Relaxed structures from a DFT study of an adlayer of CH3C on Ni/Si-terminated NiSi(111)

They can include metastable forms and reference structures, such as a clean host or a free molecule. Learned potentials proposed many of the starting structures, and made any amorphous part.

A slab (C2H3Ni42Si48), relaxed in rev-vdW-DF2 with the first 51 atoms held:
95
Lattice="12.2077 0 0 -3.6401 9.4845 0 0 0 25" pbc="T T F"
Si 10.925 0.632 6
Si 5.643 3.794 6
Si 0.36 6.955 6
Ni 10.224 2.833 6.214
Ni 4.942 5.995 6.214
Ni -0.341 9.156 6.214
Si 5.426 0.475 6.349
Si 0.144 3.637 6.349
Si 7.069 6.798 6.349
Si 1.746 1.488 6.425
Si 8.671 4.65 6.425
Si 3.389 7.811 6.425
Ni 3.874 2.291 6.56
Ni -1.409 5.453 6.56
Ni 5.516 8.614 6.56
Si 8.455 1.331 6.774
Si 3.172 4.492 6.774
Si -2.11 7.654 6.774
Ni 6.365 2.25 7.511
Ni 1.083 5.412 7.511
Ni 8.008 8.573 7.511
Ni -0.119 1.743 7.78
Ni 6.806 4.905 7.78
Ni 1.523 8.066 7.78
Si 9.998 2.662 8.517
Si 4.716 5.824 8.517
Si -0.567 8.985 8.517
Ni 2.372 1.702 8.731
Ni 9.297 4.863 8.731
Ni 4.015 8.025 8.731
Si 6.102 0.357 8.942
Si 4.499 2.505 8.866
Si 0.82 3.518 8.942
Si -0.783 5.667 8.866
Si 7.745 6.68 8.942
Si 6.142 8.828 8.866
Ni 8.229 1.16 9.077
Ni 2.947 4.321 9.077
Ni -2.336 7.483 9.077
Si 0.603 0.2 9.291
Si 7.528 3.361 9.291
Si 2.246 6.522 9.291
Ni 10.721 1.119 10.028
Ni 5.438 4.28 10.028
Ni 0.156 7.441 10.028
Ni 4.236 0.612 10.296
Ni -1.046 3.773 10.296
Ni 5.879 6.934 10.296
Si 2.147 1.531 11.033
Si 9.072 4.692 11.033
Si 3.789 7.854 11.033
Ni 1.433 3.721 11.22
Ni 8.386 6.866 11.215
Ni 6.708 0.568 11.305
Si 8.851 1.345 11.409
Si 3.571 4.483 11.417
Si -1.69 7.676 11.418
Si 6.865 8.682 11.448
Si 5.17 2.371 11.497
Si -0.116 5.531 11.503
Ni 0.396 0.009 11.576
Ni 7.309 3.178 11.573
Ni 2.026 6.329 11.582
Si -0.312 2.233 11.803
Si 6.608 5.391 11.791
Si 1.302 8.535 11.796
Ni 4.481 6.272 12.522
Ni 9.755 3.144 12.57
Ni -0.798 9.483 12.552
Ni 4.965 8.848 12.725
Ni 3.281 2.613 12.892
Ni -1.994 5.82 12.864
Si 1.234 3.453 13.632
Si 8.18 6.66 13.624
Si 6.666 0.281 13.72
Ni 5.782 2.537 13.711
Ni 0.422 5.704 13.744
Ni 7.337 8.875 13.716
Si 0.909 0.084 13.945
Si 9.451 1.18 13.945
Si 7.893 3.428 13.899
Ni -0.558 1.894 14
Si 4.206 4.412 14.033
Ni 6.378 5.093 13.99
Si 2.567 6.341 13.951
Ni 1.194 8.217 14.015
Si -1.048 7.614 14.053
Si 4.212 0.914 14.202
Si 5.801 7.278 14.233
Si -1.133 4.101 14.27
C 7.702 1.633 14.76
C 7.599 1.559 16.285
H 6.587 1.819 16.631
H 7.826 0.543 16.65
H 8.306 2.253 16.769

A slab (C2H3Ni42Si48), relaxed in rev-vdW-DF2 with the first 51 atoms held:
95
Lattice="12.2077 0 0 -3.6401 9.4845 0 0 0 25" pbc="T T F"
Si 10.925 0.632 6
Si 5.643 3.794 6
Si 0.36 6.955 6
Ni 10.224 2.833 6.214
Ni 4.942 5.995 6.214
Ni -0.341 9.156 6.214
Si 5.426 0.475 6.349
Si 0.144 3.637 6.349
Si 7.069 6.798 6.349
Si 1.746 1.488 6.425
Si 8.671 4.65 6.425
Si 3.389 7.811 6.425
Ni 3.874 2.291 6.56
Ni -1.409 5.453 6.56
Ni 5.516 8.614 6.56
Si 8.455 1.331 6.774
Si 3.172 4.492 6.774
Si -2.11 7.654 6.774
Ni 6.365 2.25 7.511
Ni 1.083 5.412 7.511
Ni 8.008 8.573 7.511
Ni -0.119 1.743 7.78
Ni 6.806 4.905 7.78
Ni 1.523 8.066 7.78
Si 9.998 2.662 8.517
Si 4.716 5.824 8.517
Si -0.567 8.985 8.517
Ni 2.372 1.702 8.731
Ni 9.297 4.863 8.731
Ni 4.015 8.025 8.731
Si 6.102 0.357 8.942
Si 4.499 2.505 8.866
Si 0.82 3.518 8.942
Si -0.783 5.667 8.866
Si 7.745 6.68 8.942
Si 6.142 8.828 8.866
Ni 8.229 1.16 9.077
Ni 2.947 4.321 9.077
Ni -2.336 7.483 9.077
Si 0.603 0.2 9.291
Si 7.528 3.361 9.291
Si 2.246 6.522 9.291
Ni 10.721 1.119 10.028
Ni 5.438 4.28 10.028
Ni 0.156 7.441 10.028
Ni 4.236 0.612 10.296
Ni -1.046 3.773 10.296
Ni 5.879 6.934 10.296
Si 2.147 1.531 11.033
Si 9.072 4.692 11.033
Si 3.789 7.854 11.033
Ni 1.433 3.721 11.22
Ni 8.386 6.866 11.215
Ni 6.709 0.568 11.305
Si 8.851 1.345 11.408
Si 3.571 4.483 11.417
Si -1.69 7.676 11.418
Si 6.866 8.682 11.448
Si 5.17 2.371 11.497
Si -0.116 5.531 11.504
Ni 0.396 0.009 11.576
Ni 7.31 3.178 11.573
Ni 2.026 6.329 11.582
Si -0.312 2.233 11.802
Si 6.608 5.391 11.791
Si 1.301 8.535 11.796
Ni 4.482 6.272 12.522
Ni 9.755 3.144 12.57
Ni -0.797 9.482 12.552
Ni 4.966 8.847 12.725
Ni 3.281 2.612 12.891
Ni -1.994 5.819 12.864
Si 1.235 3.453 13.631
Si 8.181 6.659 13.624
Si 6.666 0.282 13.72
Ni 5.781 2.537 13.711
Ni 0.422 5.704 13.744
Ni 7.338 8.874 13.716
Si 0.909 0.083 13.946
Si 9.454 1.179 13.944
Si 7.893 3.426 13.899
Ni -0.557 1.894 13.998
Si 4.206 4.412 14.032
Ni 6.378 5.092 13.99
Si 2.568 6.341 13.952
Ni 1.194 8.217 14.014
Si -1.047 7.613 14.052
Si 4.212 0.914 14.202
Si 5.802 7.277 14.234
Si -1.133 4.1 14.271
C 7.706 1.631 14.76
C 7.604 1.554 16.285
H 7.81 0.532 16.646
H 6.598 1.834 16.634
H 8.327 2.23 16.77

A slab (C2H3Ni42Si48), relaxed in rev-vdW-DF2 with the first 51 atoms held:
95
Lattice="12.2077 0 0 -3.6401 9.4845 0 0 0 25" pbc="T T F"
Si 10.925 0.632 6
Si 5.643 3.794 6
Si 0.36 6.955 6
Ni 10.224 2.833 6.214
Ni 4.942 5.995 6.214
Ni -0.341 9.156 6.214
Si 5.426 0.475 6.349
Si 0.144 3.637 6.349
Si 7.069 6.798 6.349
Si 1.746 1.488 6.425
Si 8.671 4.65 6.425
Si 3.389 7.811 6.425
Ni 3.874 2.291 6.56
Ni -1.409 5.453 6.56
Ni 5.516 8.614 6.56
Si 8.455 1.331 6.774
Si 3.172 4.492 6.774
Si -2.11 7.654 6.774
Ni 6.365 2.25 7.511
Ni 1.083 5.412 7.511
Ni 8.008 8.573 7.511
Ni -0.119 1.743 7.78
Ni 6.806 4.905 7.78
Ni 1.523 8.066 7.78
Si 9.998 2.662 8.517
Si 4.716 5.824 8.517
Si -0.567 8.985 8.517
Ni 2.372 1.702 8.731
Ni 9.297 4.863 8.731
Ni 4.015 8.025 8.731
Si 6.102 0.357 8.942
Si 4.499 2.505 8.866
Si 0.82 3.518 8.942
Si -0.783 5.667 8.866
Si 7.745 6.68 8.942
Si 6.142 8.828 8.866
Ni 8.229 1.16 9.077
Ni 2.947 4.321 9.077
Ni -2.336 7.483 9.077
Si 0.603 0.2 9.291
Si 7.528 3.361 9.291
Si 2.246 6.522 9.291
Ni 10.721 1.119 10.028
Ni 5.438 4.28 10.028
Ni 0.156 7.441 10.028
Ni 4.236 0.612 10.296
Ni -1.046 3.773 10.296
Ni 5.879 6.934 10.296
Si 2.147 1.531 11.033
Si 9.072 4.692 11.033
Si 3.789 7.854 11.033
Ni 6.725 0.572 11.242
Ni 1.436 3.701 11.237
Ni 8.347 6.874 11.238
Si 8.864 1.337 11.424
Si 3.579 4.47 11.425
Si -1.739 7.595 11.4
Si 5.172 2.361 11.521
Si -0.112 5.511 11.496
Si 6.824 8.691 11.498
Ni 0.394 0.003 11.582
Ni 7.297 3.157 11.588
Ni 2.043 6.307 11.579
Si 1.381 8.539 11.728
Si -0.354 2.227 11.786
Si 6.62 5.382 11.8
Ni -0.761 9.366 12.33
Ni 4.509 6.267 12.531
Ni 9.728 3.134 12.573
Ni 3.266 2.541 12.861
Ni -1.968 5.812 12.933
Ni 4.949 8.917 12.865
Si 1.246 3.377 13.628
Si 6.555 0.289 13.676
Ni 0.466 5.635 13.732
Si 8.229 6.587 13.68
Ni 7.465 8.842 13.72
Ni 5.595 2.381 13.849
Si 1.043 0.295 13.928
Ni 1.383 8.052 13.873
Ni -0.561 1.892 13.979
Si 7.756 3.079 13.966
Si 4.246 4.325 14.013
Ni 6.434 4.973 13.983
Si 2.625 6.137 13.973
Si -0.853 7.611 13.987
Si 9.481 1.202 14.053
Si 3.886 0.661 14.237
Si 5.906 7.214 14.193
Si -1.106 4.081 14.25
C -1.243 9.146 15.159
C -1.505 9.047 16.647
H -2.397 8.433 16.85
H 1.962 0.558 17.088
H -0.65 8.586 17.168

A slab (C8H12Ni42Si48), relaxed in rev-vdW-DF2 with the first 51 atoms held:
110
Lattice="12.2077 0 0 -3.6401 9.4845 0 0 0 25" pbc="T T F"
Si 10.925 0.632 6
Si 5.643 3.794 6
Si 0.36 6.955 6
Ni 10.224 2.833 6.214
Ni 4.942 5.995 6.214
Ni -0.341 9.156 6.214
Si 5.426 0.475 6.349
Si 0.144 3.637 6.349
Si 7.069 6.798 6.349
Si 1.746 1.488 6.425
Si 8.671 4.65 6.425
Si 3.389 7.811 6.425
Ni 3.874 2.291 6.56
Ni -1.409 5.453 6.56
Ni 5.516 8.614 6.56
Si 8.455 1.331 6.774
Si 3.172 4.492 6.774
Si -2.11 7.654 6.774
Ni 6.365 2.25 7.511
Ni 1.083 5.412 7.511
Ni 8.008 8.573 7.511
Ni -0.119 1.743 7.78
Ni 6.806 4.905 7.78
Ni 1.523 8.066 7.78
Si 9.998 2.662 8.517
Si 4.716 5.824 8.517
Si -0.567 8.985 8.517
Ni 2.372 1.702 8.731
Ni 9.297 4.863 8.731
Ni 4.015 8.025 8.731
Si 6.102 0.357 8.942
Si 4.499 2.505 8.866
Si 0.82 3.518 8.942
Si -0.783 5.667 8.866
Si 7.745 6.68 8.942
Si 6.142 8.828 8.866
Ni 8.229 1.16 9.077
Ni 2.947 4.321 9.077
Ni -2.336 7.483 9.077
Si 0.603 0.2 9.291
Si 7.528 3.361 9.291
Si 2.246 6.522 9.291
Ni 10.721 1.119 10.028
Ni 5.438 4.28 10.028
Ni 0.156 7.441 10.028
Ni 4.236 0.612 10.296
Ni -1.046 3.773 10.296
Ni 5.879 6.934 10.296
Si 2.147 1.531 11.033
Si 9.072 4.692 11.033
Si 3.789 7.854 11.033
Ni 6.719 0.549 11.283
Ni 8.361 6.886 11.271
Si 8.857 1.318 11.401
Si 5.244 2.37 11.439
Si 3.569 4.497 11.412
Si -1.714 7.668 11.393
Ni 1.407 3.705 11.454
Si -0.087 5.541 11.456
Si 6.872 8.693 11.468
Ni 0.402 0.061 11.628
Ni 7.337 3.18 11.582
Ni 2.036 6.335 11.593
Si -0.39 2.237 11.842
Si 6.594 5.386 11.8
Si 1.301 8.544 11.787
Ni 4.483 6.291 12.549
Ni -0.804 9.445 12.543
Ni 9.702 3.122 12.566
Ni 3.381 2.536 12.72
Ni -1.987 5.742 12.733
Ni 4.966 8.846 12.739
Si 6.609 0.266 13.69
Ni 5.759 2.544 13.74
Ni 0.422 5.709 13.736
Si 8.268 6.682 13.689
Ni 7.364 8.888 13.751
Si 0.96 0.339 13.943
Si 7.868 3.434 13.93
Si 1.533 3.491 13.925
Si 4.249 4.348 13.945
Si 2.592 6.575 13.893
Si -1.127 7.539 13.947
Si 9.345 1.148 13.986
Ni 6.401 5.147 14.043
Ni 1.083 8.273 14.02
Ni 11.407 1.984 14.055
Si 4.14 0.954 14.236
Si -1.197 4.165 14.194
Si 5.765 7.297 14.266
C 7.582 1.624 14.757
C -2.878 8.053 14.773
C 1.018 1.953 14.91
C 2.599 4.882 14.857
C 7.464 1.539 16.283
C -2.975 7.853 16.289
C 1.042 1.937 16.431
C 2.614 4.967 16.386
H 7.735 0.533 16.648
H 6.436 1.749 16.614
H 9.374 6.791 16.556
H 3.355 5.709 16.726
H 8.249 8.159 16.676
H 0.39 1.147 16.833
H 2.062 1.751 16.815
H 8.132 2.265 16.777
H 2.88 4.003 16.846
H 1.633 5.276 16.779
H -2.202 8.43 16.821
H 0.69 2.89 16.854

A slab (C8H12Ni42Si48), relaxed in rev-vdW-DF2 with the first 51 atoms held:
110
Lattice="12.2077 0 0 -3.6401 9.4845 0 0 0 25" pbc="T T F"
Si 10.925 0.632 6
Si 5.643 3.794 6
Si 0.36 6.955 6
Ni 10.224 2.833 6.214
Ni 4.942 5.995 6.214
Ni -0.341 9.156 6.214
Si 5.426 0.475 6.349
Si 0.144 3.637 6.349
Si 7.069 6.798 6.349
Si 1.746 1.488 6.425
Si 8.671 4.65 6.425
Si 3.389 7.811 6.425
Ni 3.874 2.291 6.56
Ni -1.409 5.453 6.56
Ni 5.516 8.614 6.56
Si 8.455 1.331 6.774
Si 3.172 4.492 6.774
Si -2.11 7.654 6.774
Ni 6.365 2.25 7.511
Ni 1.083 5.412 7.511
Ni 8.008 8.573 7.511
Ni -0.119 1.743 7.78
Ni 6.806 4.905 7.78
Ni 1.523 8.066 7.78
Si 9.998 2.662 8.517
Si 4.716 5.824 8.517
Si -0.567 8.985 8.517
Ni 2.372 1.702 8.731
Ni 9.297 4.863 8.731
Ni 4.015 8.025 8.731
Si 6.102 0.357 8.942
Si 4.499 2.505 8.866
Si 0.82 3.518 8.942
Si -0.783 5.667 8.866
Si 7.745 6.68 8.942
Si 6.142 8.828 8.866
Ni 8.229 1.16 9.077
Ni 2.947 4.321 9.077
Ni -2.336 7.483 9.077
Si 0.603 0.2 9.291
Si 7.528 3.361 9.291
Si 2.246 6.522 9.291
Ni 10.721 1.119 10.028
Ni 5.438 4.28 10.028
Ni 0.156 7.441 10.028
Ni 4.236 0.612 10.296
Ni -1.046 3.773 10.296
Ni 5.879 6.934 10.296
Si 2.147 1.531 11.033
Si 9.072 4.692 11.033
Si 3.789 7.854 11.033
Ni 1.427 3.734 11.267
Ni 8.363 6.846 11.269
Ni 6.69 0.552 11.435
Si 8.845 1.352 11.38
Si 3.558 4.479 11.385
Si -1.707 7.633 11.422
Si 6.871 8.699 11.436
Si 5.219 2.385 11.452
Si -0.084 5.538 11.486
Ni 0.407 0.006 11.601
Ni 7.334 3.218 11.633
Ni 2.038 6.366 11.617
Si -0.299 2.216 11.78
Si 6.562 5.41 11.818
Si 1.267 8.543 11.803
Ni 9.803 3.111 12.517
Ni 4.436 6.262 12.517
Ni -0.827 9.432 12.537
Ni 3.315 2.53 12.74
Ni 4.988 8.897 12.685
Ni -1.957 5.717 12.847
Si 8.126 6.674 13.643
Ni 5.782 2.503 13.733
Si 1.393 3.44 13.695
Ni 0.499 5.668 13.739
Ni 7.285 8.833 13.783
Si 6.832 0.315 13.924
Si 9.504 1.201 13.923
Si 7.935 3.477 13.913
Ni -0.469 1.838 14.004
Si 4.098 4.314 13.958
Ni 6.157 5.156 14.031
Si 2.642 6.641 13.952
Ni 0.944 8.285 14
Si -2.758 9.426 13.98
Si -1.136 7.541 14.069
Si 4.155 0.97 14.16
Si -1.027 4.01 14.199
Si 5.643 7.326 14.255
C 2.375 4.882 14.777
C 8.031 5.139 14.77
C 7.846 1.785 14.85
C 2.731 8.255 14.935
C 8.329 5.345 16.241
C 2.272 4.699 16.296
C 7.903 1.784 16.381
H 9.405 5.193 16.452
C 2.648 8.255 16.455
H 2.376 3.637 16.579
H 8.068 6.365 16.57
H 8.706 2.448 16.742
H 1.3 5.046 16.679
H 8.114 0.78 16.778
H 6.956 2.132 16.821
H 3.064 5.257 16.821
H 1.958 7.478 16.817
H 2.279 9.217 16.843
H 7.767 4.637 16.871
H 3.635 8.059 16.911

A slab (C8H12Ni42Si48), relaxed in rev-vdW-DF2 with the first 51 atoms held:
110
Lattice="12.2077 0 0 -3.6401 9.4845 0 0 0 25" pbc="T T F"
Si 10.925 0.632 6
Si 5.643 3.794 6
Si 0.36 6.955 6
Ni 10.224 2.833 6.214
Ni 4.942 5.995 6.214
Ni -0.341 9.156 6.214
Si 5.426 0.475 6.349
Si 0.144 3.637 6.349
Si 7.069 6.798 6.349
Si 1.746 1.488 6.425
Si 8.671 4.65 6.425
Si 3.389 7.811 6.425
Ni 3.874 2.291 6.56
Ni -1.409 5.453 6.56
Ni 5.516 8.614 6.56
Si 8.455 1.331 6.774
Si 3.172 4.492 6.774
Si -2.11 7.654 6.774
Ni 6.365 2.25 7.511
Ni 1.083 5.412 7.511
Ni 8.008 8.573 7.511
Ni -0.119 1.743 7.78
Ni 6.806 4.905 7.78
Ni 1.523 8.066 7.78
Si 9.998 2.662 8.517
Si 4.716 5.824 8.517
Si -0.567 8.985 8.517
Ni 2.372 1.702 8.731
Ni 9.297 4.863 8.731
Ni 4.015 8.025 8.731
Si 6.102 0.357 8.942
Si 4.499 2.505 8.866
Si 0.82 3.518 8.942
Si -0.783 5.667 8.866
Si 7.745 6.68 8.942
Si 6.142 8.828 8.866
Ni 8.229 1.16 9.077
Ni 2.947 4.321 9.077
Ni -2.336 7.483 9.077
Si 0.603 0.2 9.291
Si 7.528 3.361 9.291
Si 2.246 6.522 9.291
Ni 10.721 1.119 10.028
Ni 5.438 4.28 10.028
Ni 0.156 7.441 10.028
Ni 4.236 0.612 10.296
Ni -1.046 3.773 10.296
Ni 5.879 6.934 10.296
Si 2.147 1.531 11.033
Si 9.072 4.692 11.033
Si 3.789 7.854 11.033
Ni 6.724 0.555 11.27
Ni 8.359 6.853 11.286
Si 8.855 1.327 11.379
Si 5.249 2.372 11.431
Ni 1.389 3.708 11.439
Si 3.551 4.477 11.39
Si -1.714 7.653 11.422
Si -0.113 5.551 11.481
Si 6.858 8.695 11.475
Ni 0.402 0.03 11.621
Ni 7.339 3.212 11.612
Ni 2.033 6.322 11.586
Si -0.362 2.21 11.814
Si 6.563 5.405 11.819
Si 1.313 8.534 11.777
Ni 9.735 3.107 12.523
Ni 4.444 6.271 12.526
Ni -0.763 9.433 12.491
Ni 3.374 2.515 12.709
Ni 4.944 8.886 12.724
Ni -1.974 5.791 12.871
Si 6.648 0.335 13.688
Ni 5.756 2.562 13.722
Ni 0.507 5.633 13.733
Si 8.096 6.665 13.672
Ni 7.317 8.83 13.796
Si 1.529 3.378 13.919
Si 7.888 3.475 13.909
Si 4.135 4.309 13.947
Si 2.623 6.578 13.906
Si 0.945 0.14 13.977
Si 9.344 1.141 13.991
Ni 11.434 1.88 14.017
Ni 6.171 5.169 14.036
Si -1.047 7.635 14.04
Ni 1.155 8.28 14.011
Si -1.057 4.053 14.104
Si 4.18 0.942 14.196
Si 5.623 7.344 14.291
C 7.632 1.747 14.779
C 2.471 4.867 14.836
C 8.038 5.117 14.79
C 1.049 1.819 14.881
C 7.502 1.617 16.301
C 8.336 5.277 16.266
C 1.104 1.771 16.402
C 2.474 4.944 16.368
H 9.414 5.126 16.47
H 7.552 0.562 16.62
H 8.068 6.283 16.628
H 6.543 2.025 16.657
H 3.177 5.716 16.723
H 0.536 0.909 16.791
H 2.146 1.66 16.757
H 8.314 2.154 16.818
H 2.775 3.989 16.825
H 1.476 5.205 16.752
H 0.683 2.677 16.866
H 7.782 4.543 16.872

A slab (C8H12Ni42Si48), relaxed in rev-vdW-DF2 with the first 51 atoms held:
110
Lattice="12.2077 0 0 -3.6401 9.4845 0 0 0 25" pbc="T T F"
Si 10.925 0.632 6
Si 5.643 3.794 6
Si 0.36 6.955 6
Ni 10.224 2.833 6.214
Ni 4.942 5.995 6.214
Ni -0.341 9.156 6.214
Si 5.426 0.475 6.349
Si 0.144 3.637 6.349
Si 7.069 6.798 6.349
Si 1.746 1.488 6.425
Si 8.671 4.65 6.425
Si 3.389 7.811 6.425
Ni 3.874 2.291 6.56
Ni -1.409 5.453 6.56
Ni 5.516 8.614 6.56
Si 8.455 1.331 6.774
Si 3.172 4.492 6.774
Si -2.11 7.654 6.774
Ni 6.365 2.25 7.511
Ni 1.083 5.412 7.511
Ni 8.008 8.573 7.511
Ni -0.119 1.743 7.78
Ni 6.806 4.905 7.78
Ni 1.523 8.066 7.78
Si 9.998 2.662 8.517
Si 4.716 5.824 8.517
Si -0.567 8.985 8.517
Ni 2.372 1.702 8.731
Ni 9.297 4.863 8.731
Ni 4.015 8.025 8.731
Si 6.102 0.357 8.942
Si 4.499 2.505 8.866
Si 0.82 3.518 8.942
Si -0.783 5.667 8.866
Si 7.745 6.68 8.942
Si 6.142 8.828 8.866
Ni 8.229 1.16 9.077
Ni 2.947 4.321 9.077
Ni -2.336 7.483 9.077
Si 0.603 0.2 9.291
Si 7.528 3.361 9.291
Si 2.246 6.522 9.291
Ni 10.721 1.119 10.028
Ni 5.438 4.28 10.028
Ni 0.156 7.441 10.028
Ni 4.236 0.612 10.296
Ni -1.046 3.773 10.296
Ni 5.879 6.934 10.296
Si 2.147 1.531 11.033
Si 9.072 4.692 11.033
Si 3.789 7.854 11.033
Ni 6.716 0.53 11.286
Ni 1.441 3.716 11.27
Si 8.851 1.329 11.422
Si 3.573 4.489 11.379
Si -0.033 5.533 11.431
Ni 8.313 6.869 11.439
Si -1.732 7.638 11.389
Si 5.215 2.372 11.475
Si 6.812 8.712 11.482
Ni 0.391 0 11.586
Ni 7.327 3.191 11.622
Ni 2.056 6.374 11.612
Si -0.329 2.211 11.778
Si 6.562 5.371 11.814
Si 1.28 8.567 11.818
Ni 9.802 3.11 12.491
Ni 4.452 6.269 12.523
Ni -0.839 9.432 12.526
Ni 3.302 2.563 12.724
Ni -1.908 5.677 12.708
Ni 4.952 8.952 12.873
Si 6.453 0.342 13.672
Si 1.366 3.496 13.688
Ni 0.473 5.724 13.721
Ni 7.434 8.792 13.733
Ni 5.674 2.508 13.796
Si 0.981 0.255 13.906
Si 8.456 6.536 13.92
Si 2.605 6.636 13.909
Si -1.148 7.47 13.946
Si 9.519 1.312 14.04
Ni -0.486 1.956 14.012
Si 7.87 3.3 13.978
Si 4.061 4.303 13.991
Ni 6.153 5.041 14.017
Ni 0.888 8.331 14.036
Si 5.869 7.214 14.104
Si -1.102 4.103 14.194
Si 3.979 1.021 14.291
C 2.349 4.908 14.779
C -2.813 8.028 14.836
C 2.756 8.278 14.79
C 7.974 4.978 14.883
C 2.219 4.779 16.301
C 3.049 8.438 16.267
C 8.026 4.929 16.404
C -2.809 8.102 16.368
H 4.123 8.269 16.477
H 2.286 3.725 16.622
H 2.796 9.449 16.626
H 1.255 5.173 16.656
H -2.114 8.881 16.723
H 7.454 4.069 16.791
H 9.066 4.814 16.762
H 3.023 5.329 16.817
H -2.498 7.149 16.823
H 8.398 8.353 16.754
H 7.607 5.836 16.868
H 2.48 7.714 16.872

A slab (C12H18Ni42Si48), relaxed in rev-vdW-DF2 with the first 51 atoms held:
120
Lattice="12.2077 0 0 -3.6401 9.4845 0 0 0 25" pbc="T T F"
Si 10.925 0.632 6
Si 5.643 3.794 6
Si 0.36 6.955 6
Ni 10.224 2.833 6.214
Ni 4.942 5.995 6.214
Ni -0.341 9.156 6.214
Si 5.426 0.475 6.349
Si 0.144 3.637 6.349
Si 7.069 6.798 6.349
Si 1.746 1.488 6.425
Si 8.671 4.65 6.425
Si 3.389 7.811 6.425
Ni 3.874 2.291 6.56
Ni -1.409 5.453 6.56
Ni 5.516 8.614 6.56
Si 8.455 1.331 6.774
Si 3.172 4.492 6.774
Si -2.11 7.654 6.774
Ni 6.365 2.25 7.511
Ni 1.083 5.412 7.511
Ni 8.008 8.573 7.511
Ni -0.119 1.743 7.78
Ni 6.806 4.905 7.78
Ni 1.523 8.066 7.78
Si 9.998 2.662 8.517
Si 4.716 5.824 8.517
Si -0.567 8.985 8.517
Ni 2.372 1.702 8.731
Ni 9.297 4.863 8.731
Ni 4.015 8.025 8.731
Si 6.102 0.357 8.942
Si 4.499 2.505 8.866
Si 0.82 3.518 8.942
Si -0.783 5.667 8.866
Si 7.745 6.68 8.942
Si 6.142 8.828 8.866
Ni 8.229 1.16 9.077
Ni 2.947 4.321 9.077
Ni -2.336 7.483 9.077
Si 0.603 0.2 9.291
Si 7.528 3.361 9.291
Si 2.246 6.522 9.291
Ni 10.721 1.119 10.028
Ni 5.438 4.28 10.028
Ni 0.156 7.441 10.028
Ni 4.236 0.612 10.296
Ni -1.046 3.773 10.296
Ni 5.879 6.934 10.296
Si 2.147 1.531 11.033
Si 9.072 4.692 11.033
Si 3.789 7.854 11.033
Ni 6.696 0.538 11.405
Si 8.845 1.313 11.381
Si 5.242 2.379 11.436
Ni 1.414 3.699 11.405
Si 3.562 4.475 11.382
Si -0.04 5.541 11.436
Ni 8.339 6.861 11.405
Si -1.72 7.636 11.381
Si 6.885 8.703 11.436
Ni 0.414 0.035 11.631
Ni 7.339 3.197 11.631
Ni 2.056 6.358 11.631
Si -0.358 2.222 11.804
Si 6.567 5.383 11.805
Si 1.285 8.545 11.805
Ni 9.733 3.094 12.512
Ni 4.45 6.255 12.512
Ni -0.832 9.417 12.512
Ni 3.365 2.523 12.706
Ni -1.918 5.684 12.705
Ni 5.007 8.846 12.705
Ni 5.781 2.442 13.759
Ni 0.499 5.604 13.759
Ni 7.424 8.764 13.759
Si 0.999 0.31 13.945
Si 6.784 0.28 13.888
Si 9.401 1.127 13.943
Si 1.501 3.44 13.889
Si 7.924 3.471 13.945
Si 4.117 4.288 13.944
Si 2.642 6.633 13.945
Si 8.427 6.602 13.889
Si -1.165 7.449 13.944
Ni 11.441 1.927 14.001
Ni 6.158 5.088 14.001
Ni 0.876 8.25 14.001
Si 4.139 0.927 14.152
Si -1.143 4.088 14.152
Si 5.782 7.25 14.152
C 7.739 1.768 14.836
C 2.455 4.93 14.836
C -2.827 8.091 14.836
C 1.021 1.922 14.913
C 7.945 5.084 14.913
C 2.663 8.246 14.913
C 7.815 1.71 16.368
C 0.927 1.948 16.433
C 2.53 4.873 16.368
C 7.852 5.111 16.433
C -2.751 8.033 16.368
C 2.57 8.274 16.433
H 8.077 0.7 16.718
H 8.591 2.393 16.747
H 2.789 3.863 16.72
H 3.306 5.555 16.747
H -2.49 7.023 16.719
H -1.975 8.716 16.747
H 0.213 1.195 16.799
H 6.859 1.992 16.834
H 0.574 2.923 16.801
H 7.141 4.356 16.8
H 1.573 5.157 16.832
H 7.497 6.086 16.799
H 1.861 7.518 16.802
H 8.501 8.315 16.834
H 2.213 9.248 16.798
H 1.904 1.737 16.906
H 8.83 4.903 16.906
H 3.548 8.068 16.906
